Relaxed structures: LaNi4Si2

Films of LaNi4Si2 with (101) faces were cut to different thicknesses. Each has the bulk's composition, and bare surfaces. Indices refer to the conventional cell of the ordered crystal (I4/mcm). The in-plane lattice was held at the bulk's, and all atoms relaxed.

LaNi4Si2 (I4/mcm), relaxed in PBEsol:
{"group": "I4/mcm", "cell": {"a": 7.263, "c": 7.272}, "sites": [["La", "4a", 0, 0, 0.25], ["Ni", "16l", 0.1418, 0.3582, 0.3399], ["Si", "8h", 0.153, 0.347, 0]]}

LaNi4Si2 (I4/mcm), relaxed in r2SCAN+rVV10:
{"group": "I4/mcm", "cell": {"a": 7.29, "c": 7.267}, "sites": [["La", "4a", 0, 0, 0.25], ["Ni", "16l", 0.1414, 0.3586, 0.3401], ["Si", "8h", 0.1529, 0.3471, 0]]}

The (101) surface of LaNi4Si2 (I4/mcm), 5.1 Å film, relaxed in r2SCAN:
14
Lattice="6.3247 0.0013 0 -2.1099 5.9624 0 0 0 17.9513" pbc="T T F"
Ni 3.079 2.636 6.793
La -1.199 4.899 7.177
Si 5.04 1.817 7.579
Si 1.869 4.388 7.623
Ni 0.906 2.353 8.105
Ni 3.067 0.603 8.154
Ni 3.163 5.844 8.834
Ni 3.164 3.098 9.117
Ni 1.206 0.626 9.846
Ni 5.37 2.377 9.798
Si 4.457 4.554 10.328
Si 3.397 1.164 10.372
La 1.201 4.043 10.774
Ni 5.358 0.344 11.159

The (101) surface of LaNi4Si2 (I4/mcm), 5.1 Å film, relaxed in PBEsol:
14
Lattice="6.2928 -0.0002 0 -2.1006 5.9319 0 0 0 17.9513" pbc="T T F"
Ni 3.067 2.63 6.782
La -1.194 4.855 7.228
Si 5.013 1.798 7.585
Si 1.854 4.377 7.612
Ni 3.026 0.601 8.149
Ni 0.912 2.335 8.1
Ni 3.136 5.811 8.85
Ni 3.157 3.084 9.102
Ni 5.367 2.362 9.802
Ni 1.188 0.628 9.851
Si 4.438 4.517 10.339
Si 3.38 1.164 10.366
La 1.193 4.04 10.724
Ni 5.326 0.332 11.169

The (101) surface of LaNi4Si2 (I4/mcm), 5.1 Å film, relaxed in r2SCAN+rVV10:
14
Lattice="6.3062 0.0038 0 -2.1013 5.9458 0 0 0 17.9513" pbc="T T F"
Ni 3.061 2.627 6.79
La -1.199 4.895 7.178
Si 5.024 1.813 7.573
Si 1.86 4.382 7.624
Ni 0.905 2.342 8.103
Ni 3.052 0.606 8.159
Ni 3.153 5.832 8.841
Ni 3.159 3.09 9.11
Ni 1.202 0.629 9.848
Ni 5.361 2.369 9.792
Si 4.451 4.54 10.327
Si 3.389 1.162 10.379
La 1.204 4.023 10.773
Ni 5.352 0.349 11.161

The (101) surface of LaNi4Si2 (I4/mcm), 7.7 Å film, relaxed in r2SCAN:
21
Lattice="6.3247 0.0013 0 -2.1099 5.9624 0 0 0 20.5207" pbc="T T F"
Ni 3.758 2.66 6.791
La -1.068 5.226 7.204
Si 2.202 4.301 7.341
Ni 3.46 0.467 7.521
Ni 1.573 2.165 7.951
Si 5.507 1.954 8.243
Ni 3.679 3.431 8.963
Ni 2.914 5.748 9.091
Si 2.985 1.116 9.702
Ni 0.571 0.911 9.917
La 1.077 3.754 10.26
Ni 4.891 2.329 10.604
Si 4.278 4.674 10.819
Ni 4.453 0.189 11.43
Ni 2.014 0.137 11.558
Si 0.012 1.367 12.278
Ni -0.586 3.691 12.57
Ni 3.507 4.905 13
Si 1.217 4.997 13.179
La 3.18 2.223 13.316
Ni -0.849 5.917 13.73

The (101) surface of LaNi4Si2 (I4/mcm), 7.7 Å film, relaxed in PBEsol:
21
Lattice="6.2928 -0.0002 0 -2.1006 5.9319 0 0 0 20.5207" pbc="T T F"
Ni 3.719 2.748 6.748
La -1.078 5.176 7.312
Si 2.145 4.329 7.352
Ni 3.448 0.561 7.549
Ni 1.521 2.187 7.928
Si 5.457 1.94 8.237
Ni 3.599 3.341 8.97
Ni 2.89 5.694 9.096
Si 2.953 1.097 9.739
Ni 0.571 0.919 9.905
La 1.063 3.724 10.26
Ni 4.877 2.323 10.616
Si 4.249 4.628 10.782
Ni 4.412 0.171 11.424
Ni 1.957 0.054 11.551
Si 0.016 1.339 12.284
Ni -0.538 3.642 12.593
Ni 3.578 4.916 12.972
La 3.147 2.19 13.208
Si 1.272 4.946 13.169
Ni -0.743 5.902 13.773

The (101) surface of LaNi4Si2 (I4/mcm), 7.7 Å film, relaxed in r2SCAN+rVV10:
21
Lattice="6.3062 0.0038 0 -2.1013 5.9458 0 0 0 20.5207" pbc="T T F"
Ni 3.744 2.665 6.783
La -1.065 5.215 7.216
Si 2.19 4.297 7.341
Ni 3.452 0.481 7.526
Ni 1.563 2.164 7.953
Si 5.49 1.954 8.242
Ni 3.665 3.414 8.961
Ni 2.903 5.731 9.095
Si 2.972 1.113 9.707
Ni 0.569 0.906 9.915
La 1.075 3.744 10.26
Ni 4.875 2.324 10.606
Si 4.267 4.657 10.814
Ni 4.44 0.185 11.426
Ni 2.001 0.129 11.56
Si 0.016 1.362 12.279
Ni -0.577 3.676 12.568
Ni 3.512 4.899 12.995
Si 1.224 4.98 13.179
La 3.176 2.218 13.305
Ni -0.833 5.9 13.738

The (101) surface of LaNi4Si2 (I4/mcm), 10.3 Å film, relaxed in r2SCAN:
28
Lattice="6.3247 0.0013 0 -2.1099 5.9624 0 0 0 23.0902" pbc="T T F"
Ni 3.655 2.765 6.737
La -1.004 4.894 6.985
Si 2.169 4.438 7.406
Ni 1.36 2.354 7.646
Ni 3.257 0.62 7.738
Si 5.464 1.823 8.097
Ni 3.62 3.162 9.033
Ni 2.954 5.727 9.119
Ni 1.017 0.557 9.224
Si 3.175 0.964 9.961
La 1.006 3.592 10.21
Ni 5.14 2.042 10.546
Si 4.333 4.651 10.606
Ni 1.77 0.141 11.529
Ni 2.453 5.817 11.562
Si -0.11 1.306 12.484
Ni -0.917 3.915 12.545
La 3.217 2.366 12.88
Si 1.048 4.994 13.129
Ni 3.206 5.4 13.866
Ni 1.269 0.231 13.971
Ni 0.603 2.796 14.057
Si -1.241 4.135 14.994
Ni 2.864 3.604 15.444
Ni 0.966 5.338 15.352
Si 2.054 1.519 15.684
La 5.228 1.063 16.105
Ni 0.569 3.193 16.353

The (101) surface of LaNi4Si2 (I4/mcm), 10.3 Å film, relaxed in PBEsol:
28
Lattice="6.2928 -0.0002 0 -2.1006 5.9319 0 0 0 23.0902" pbc="T T F"
Ni 3.62 2.778 6.745
La -1.038 4.879 7.076
Si 2.119 4.439 7.415
Ni 3.207 0.633 7.748
Ni 1.335 2.354 7.666
Si 5.414 1.832 8.111
Ni 3.564 3.159 9.043
Ni 2.921 5.702 9.124
Ni 0.977 0.603 9.282
Si 3.146 0.974 9.969
La 1.002 3.586 10.224
Ni 5.107 2.059 10.543
Si 4.304 4.625 10.625
Ni 1.772 0.129 11.543
Ni 2.429 5.797 11.547
Si -0.103 1.301 12.465
Ni -0.906 3.867 12.547
La 3.199 2.34 12.866
Si 1.054 4.952 13.121
Ni 3.224 5.322 13.808
Ni 1.28 0.224 13.966
Ni 0.636 2.767 14.047
Si -1.213 4.094 14.979
Ni 0.994 5.293 15.342
Ni 2.865 3.572 15.424
Si 2.081 1.487 15.676
La 5.238 1.047 16.014
Ni 0.581 3.148 16.345

The (101) surface of LaNi4Si2 (I4/mcm), 10.3 Å film, relaxed in r2SCAN+rVV10:
28
Lattice="6.3062 0.0038 0 -2.1013 5.9458 0 0 0 23.0902" pbc="T T F"
Ni 3.64 2.758 6.739
La -1.01 4.888 6.999
Si 2.155 4.43 7.409
Ni 3.239 0.622 7.748
Ni 1.356 2.344 7.655
Si 5.446 1.819 8.1
Ni 3.601 3.149 9.033
Ni 2.943 5.71 9.123
Ni 1.005 0.561 9.242
Si 3.162 0.964 9.967
La 1.005 3.584 10.214
Ni 5.126 2.043 10.544
Si 4.32 4.632 10.608
Ni 1.761 0.141 11.533
Ni 2.453 5.803 11.557
Si -0.107 1.312 12.482
Ni -0.913 3.9 12.546
La 3.208 2.359 12.876
Si 1.052 4.98 13.123
Ni 3.208 5.382 13.849
Ni 1.27 0.234 13.967
Ni 0.613 2.794 14.057
Si -1.233 4.124 14.99
Ni 0.974 5.322 15.342
Ni 2.858 3.599 15.435
Si 2.059 1.514 15.682
La 5.223 1.056 16.091
Ni 0.573 3.185 16.351

The (101) surface of LaNi4Si2 (I4/mcm), 12.8 Å film, relaxed in r2SCAN:
35
Lattice="6.3247 0.0013 0 -2.1099 5.9624 0 0 0 25.6597" pbc="T T F"
Ni 3.819 2.683 6.805
La -1.027 5.209 7.169
Si 2.276 4.316 7.367
Ni 3.516 0.472 7.526
Ni 1.608 2.171 7.871
Si 5.575 1.915 8.169
Ni 3.677 3.37 9.031
Ni 2.941 5.76 9.157
Si 3.026 1.037 9.747
Ni 0.743 0.837 9.799
La 0.998 3.753 10.181
Ni 5.001 2.09 10.488
Si 4.259 4.658 10.817
Ni 2.282 5.933 11.531
Ni -0.233 5.947 11.651
Si 0 1.299 12.277
Ni -0.674 3.673 12.498
La 3.188 2.262 12.83
Ni 3.697 5.055 13.162
Si 1.234 4.899 13.383
Ni 1.478 0.267 14.009
Ni 0.626 2.632 14.129
Si -1.236 4.07 14.842
Ni 2.421 3.914 15.171
La 5.325 0.695 15.479
Si 2.087 1.701 15.913
Ni 0.551 5.445 15.861
Ni 0.242 3.196 16.503
Ni 4.068 3.093 16.628
Si 2.064 4.396 17.491
Ni 3.629 0.742 17.789
Ni 1.391 1.974 18.133
Si 5.428 2.088 18.292
La -1.062 5.234 18.491
Ni 3.374 2.998 18.855

The (101) surface of LaNi4Si2 (I4/mcm), 12.8 Å film, relaxed in PBEsol:
35
Lattice="6.2928 -0.0002 0 -2.1006 5.9319 0 0 0 25.6597" pbc="T T F"
Ni 3.762 2.749 6.796
La -1.051 5.159 7.279
Si 2.203 4.344 7.393
Ni 3.462 0.547 7.554
Ni 1.545 2.197 7.868
Si 5.508 1.924 8.181
Ni 3.594 3.334 9.046
Ni 2.896 5.736 9.169
Ni 0.714 0.849 9.808
Si 2.989 1.039 9.779
La 0.995 3.729 10.212
Ni 4.964 2.117 10.505
Si 4.226 4.621 10.813
Ni 2.261 5.922 11.535
Ni -0.245 5.915 11.651
Si -0.003 1.305 12.281
Ni -0.672 3.653 12.508
La 3.168 2.245 12.83
Ni 3.676 5.027 13.152
Si 1.24 4.874 13.378
Ni 1.474 0.253 14.008
Ni 0.644 2.617 14.125
Si -1.238 4.036 14.846
Ni 2.448 3.895 15.155
La 5.292 0.692 15.447
Si 2.09 1.674 15.88
Ni 0.57 5.398 15.852
Ni 0.257 3.154 16.49
Ni 4.053 3.01 16.614
Si 2.084 4.343 17.479
Ni 3.664 0.699 17.792
Ni 1.469 1.955 18.105
Si 5.469 2.036 18.267
La -1.071 5.172 18.381
Ni 3.445 2.973 18.864

The (101) surface of LaNi4Si2 (I4/mcm), 12.8 Å film, relaxed in r2SCAN+rVV10:
35
Lattice="6.3062 0.0038 0 -2.1013 5.9458 0 0 0 25.6597" pbc="T T F"
Ni 3.796 2.697 6.804
La -1.03 5.195 7.193
Si 2.252 4.32 7.375
Ni 3.501 0.497 7.542
Ni 1.589 2.176 7.881
Si 5.547 1.919 8.178
Ni 3.653 3.356 9.034
Ni 2.928 5.747 9.167
Ni 0.731 0.839 9.81
Si 3.01 1.038 9.759
La 0.999 3.742 10.195
Ni 4.98 2.101 10.499
Si 4.246 4.64 10.818
Ni 2.275 5.925 11.532
Ni -0.234 5.927 11.654
Si -0.001 1.3 12.278
Ni -0.67 3.662 12.505
La 3.177 2.254 12.83
Ni 3.687 5.043 13.155
Si 1.237 4.886 13.382
Ni 1.471 0.261 14.006
Ni 0.632 2.625 14.128
Si -1.237 4.054 14.842
Ni 2.431 3.903 15.161
La 5.306 0.698 15.465
Ni 0.558 5.422 15.849
Si 2.087 1.691 15.901
Ni 0.247 3.182 16.492
Ni 4.057 3.071 16.625
Si 2.07 4.377 17.482
Ni 3.633 0.731 17.779
Ni 1.413 1.973 18.118
Si 5.433 2.072 18.284
La -1.054 5.213 18.467
Ni 3.388 2.985 18.856
